Relaxed surfaces of Pt5Zn4Au3 (P2/m)

Miller indices refer to the conventional cell with roughly a = 4.7 Å, b = 5.7 Å, c = 13.7 Å, beta = 94.3°. A slab's termination, or an adsorbate's site, needn't be the most stable one. Unless it was free, the lattice is the bulk crystal's, which may come from another functional.

A (001) slab (6 Au, 10 Pt and 8 Zn atoms), relaxed in RPBE:
24
Lattice="4.749 0 0 0 5.8629 0 0 0 25.5605" pbc="T T F"
Au 0.865 1.444 7.03
Au 0.865 4.419 7.03
Au 3.246 2.931 7.116
Pt 3.251 0 7.328
Zn 3.869 1.461 9.438
Zn 3.869 4.402 9.438
Pt 1.463 0 9.547
Pt 1.47 2.931 9.552
Pt 4.307 0 11.685
Zn 1.941 1.466 11.686
Pt 4.28 2.931 11.666
Zn 1.941 4.397 11.686
Pt 2.434 0 13.875
Zn 0.052 1.466 13.874
Pt 2.462 2.931 13.895
Zn 0.052 4.397 13.874
Pt 0.53 0 16.013
Pt 0.522 2.931 16.009
Zn 2.873 1.461 16.123
Zn 2.873 4.402 16.123
Pt 3.491 0 18.232
Au 3.496 2.931 18.444
Au 1.128 1.444 18.531
Au 1.128 4.419 18.531

A (001) slab with H added as an adsorbate (12 Au, 1 H, 20 Pt and 16 Zn atoms), relaxed in RPBE with the first 32 atoms held:
49
Lattice="4.749 5.8629 0 -4.749 5.8629 0 0 0 25.5605" pbc="T T F"
Au 0.865 1.444 5.78
Au 0.865 4.419 5.78
Au 0.865 7.307 5.78
Au 0.865 10.282 5.78
Au -1.503 2.931 5.866
Au -1.503 8.794 5.866
Pt -1.498 5.863 6.078
Pt 3.251 5.863 6.078
Zn -0.88 1.461 8.188
Zn -0.88 4.402 8.188
Zn -0.88 7.324 8.188
Zn -0.88 10.264 8.188
Pt 1.47 2.931 8.302
Pt -3.286 5.863 8.297
Pt 1.463 5.863 8.297
Pt 1.47 8.794 8.302
Pt -0.469 2.931 10.416
Zn -2.808 4.397 10.436
Zn 1.941 4.397 10.436
Pt -0.442 5.863 10.435
Pt 4.307 5.863 10.435
Zn -2.808 7.329 10.436
Zn 1.941 7.329 10.436
Pt -0.469 8.794 10.416
Zn 0.052 1.466 12.624
Pt -2.287 2.931 12.645
Zn 0.052 4.397 12.624
Pt -2.315 5.863 12.625
Pt 2.434 5.863 12.625
Zn 0.052 7.329 12.624
Pt -2.287 8.794 12.645
Zn 0.052 10.26 12.624
Pt 0.522 2.93 14.765
Pt -4.225 5.863 14.757
Pt 0.42 5.863 14.769
Pt 0.522 8.796 14.765
Zn -1.887 4.414 14.883
Zn 2.835 4.419 14.878
Zn -1.887 7.312 14.883
Zn 2.835 7.307 14.878
Pt 3.52 5.863 16.98
Pt -1.206 5.863 17.128
Au -1.209 2.921 17.179
Au -1.209 8.805 17.179
Au 1.164 1.45 17.27
Au 1.169 4.418 17.292
Au 1.169 7.308 17.292
Au 1.164 10.275 17.27
H -1.564 5.863 18.672

A (001) slab with S added as an adsorbate (12 Au, 20 Pt, 1 S and 16 Zn atoms), relaxed in RPBE with the first 32 atoms held:
49
Lattice="4.749 5.8629 0 -4.749 5.8629 0 0 0 25.5605" pbc="T T F"
Au 0.865 1.444 5.78
Au 0.865 4.419 5.78
Au 0.865 7.307 5.78
Au 0.865 10.282 5.78
Au -1.503 2.931 5.866
Au -1.503 8.794 5.866
Pt -1.498 5.863 6.078
Pt 3.251 5.863 6.078
Zn -0.88 1.461 8.188
Zn -0.88 4.402 8.188
Zn -0.88 7.324 8.188
Zn -0.88 10.264 8.188
Pt 1.47 2.931 8.302
Pt -3.286 5.863 8.297
Pt 1.463 5.863 8.297
Pt 1.47 8.794 8.302
Pt -0.469 2.931 10.416
Zn -2.808 4.397 10.436
Zn 1.941 4.397 10.436
Pt -0.442 5.863 10.435
Pt 4.307 5.863 10.435
Zn -2.808 7.329 10.436
Zn 1.941 7.329 10.436
Pt -0.469 8.794 10.416
Zn 0.052 1.466 12.624
Pt -2.287 2.931 12.645
Zn 0.052 4.397 12.624
Pt -2.315 5.863 12.625
Pt 2.434 5.863 12.625
Zn 0.052 7.329 12.624
Pt -2.287 8.794 12.645
Zn 0.052 10.26 12.624
Pt 0.544 2.896 14.799
Pt -4.208 5.863 14.777
Pt 0.437 5.863 14.767
Pt 0.544 8.83 14.799
Zn -1.88 4.427 14.865
Zn 2.84 4.421 14.851
Zn -1.88 7.299 14.865
Zn 2.84 7.305 14.851
Pt 3.46 5.863 16.948
Au -1.3 2.936 17.091
Pt -1.255 5.863 17.054
Au -1.3 8.79 17.091
Au 1.032 1.558 17.349
Au 1.11 4.442 17.268
Au 1.11 7.284 17.268
Au 1.032 10.168 17.349
S -2.691 5.863 18.895

A (001) slab with S added as an adsorbate (12 Au, 20 Pt, 1 S and 16 Zn atoms), relaxed in RPBE with the first 32 atoms held:
49
Lattice="4.749 5.8629 0 -4.749 5.8629 0 0 0 25.5605" pbc="T T F"
Au 0.865 1.444 5.78
Au 0.865 4.419 5.78
Au 0.865 7.307 5.78
Au 0.865 10.282 5.78
Au -1.503 2.931 5.866
Au -1.503 8.794 5.866
Pt -1.498 5.863 6.078
Pt 3.251 5.863 6.078
Zn -0.88 1.461 8.188
Zn -0.88 4.402 8.188
Zn -0.88 7.324 8.188
Zn -0.88 10.264 8.188
Pt 1.47 2.931 8.302
Pt -3.286 5.863 8.297
Pt 1.463 5.863 8.297
Pt 1.47 8.794 8.302
Pt -0.469 2.931 10.416
Zn -2.808 4.397 10.436
Zn 1.941 4.397 10.436
Pt -0.442 5.863 10.435
Pt 4.307 5.863 10.435
Zn -2.808 7.329 10.436
Zn 1.941 7.329 10.436
Pt -0.469 8.794 10.416
Zn 0.052 1.466 12.624
Pt -2.287 2.931 12.645
Zn 0.052 4.397 12.624
Pt -2.315 5.863 12.625
Pt 2.434 5.863 12.625
Zn 0.052 7.329 12.624
Pt -2.287 8.794 12.645
Zn 0.052 10.26 12.624
Pt 0.546 2.931 14.78
Zn -1.876 4.393 14.846
Zn 2.879 4.387 14.845
Pt 0.582 5.809 14.807
Pt -4.167 5.916 14.807
Zn -1.87 7.339 14.845
Zn 2.873 7.333 14.846
Pt 0.456 8.794 14.766
Pt 3.463 5.842 16.906
Pt -1.286 5.884 16.906
Au -1.236 2.931 17.126
Au -1.216 8.794 17.134
Au 1.148 7.342 17.239
Au 1.148 10.247 17.239
Au 1.038 1.318 17.47
Au 1.038 4.545 17.47
S 1.951 2.931 18.997
